Relaxed point defects in Sr7Pd17 (P-43m)

Each is one defect in a periodic cell, named by the atoms that it adds and removes. Nearby atoms may have rearranged, and its site needn't be the most stable one. Unless it was free, the lattice is the bulk crystal's, which may come from another functional.

One Pd vacancy (Pd33Sr14), relaxed in r2SCAN:
47
Lattice="7.7892 7.7892 0 7.7892 0 7.7892 -15.5784 -15.5784 -15.5784" pbc="T T T"
Sr -11.684 -11.684 -15.523
Sr -13.902 -13.902 -13.902
Sr -9.466 -9.466 -13.902
Pd -10.718 -12.65 -12.65
Pd -6.783 -8.796 -12.609
Sr -11.684 -15.523 -11.684
Sr -7.845 -11.684 -11.684
Pd -10.718 -10.718 -10.718
Pd -8.766 -8.766 -10.7
Pd -6.812 -6.812 -10.7
Pd -4.861 -4.861 -10.718
Sr -5.988 -9.59 -9.59
Sr -9.466 -13.902 -9.466
Pd -6.783 -12.609 -8.796
Pd -8.766 -10.7 -8.766
Pd -2.969 -8.796 -8.796
Pd -4.879 -6.812 -8.766
Pd -7.789 -7.789 -7.789
Sr -3.895 -3.895 -7.845
Pd -6.812 -10.7 -6.812
Pd -4.879 -8.766 -6.812
Pd -2.969 -6.783 -6.783
Pd -1.007 -4.82 -6.783
Sr -5.988 -5.988 -5.988
Sr -1.801 -1.801 -5.988
Pd -4.861 -10.718 -4.861
Pd -2.936 -4.853 -4.853
Pd 0.977 -0.977 -4.879
Pd -1.007 -6.783 -4.82
Sr -3.895 -7.845 -3.895
Sr 0.056 -3.895 -3.895
Pd -1.007 -1.007 -2.969
Pd 1.007 1.007 -2.969
Pd -2.936 -2.936 -2.936
Pd 2.936 2.936 -2.936
Sr -1.801 -5.988 -1.801
Sr 1.676 -1.676 -1.676
Pd 0.977 -4.879 -0.977
Pd -1.007 -2.969 -1.007
Pd 4.879 -0.977 -0.977
Pd 2.969 1.007 -1.007
Pd 1.007 -2.969 1.007
Pd 2.969 -1.007 1.007
Pd 4.879 0.977 0.977
Pd 6.812 2.911 0.977
Pd 2.936 -2.936 2.936
Pd 6.812 0.977 2.911
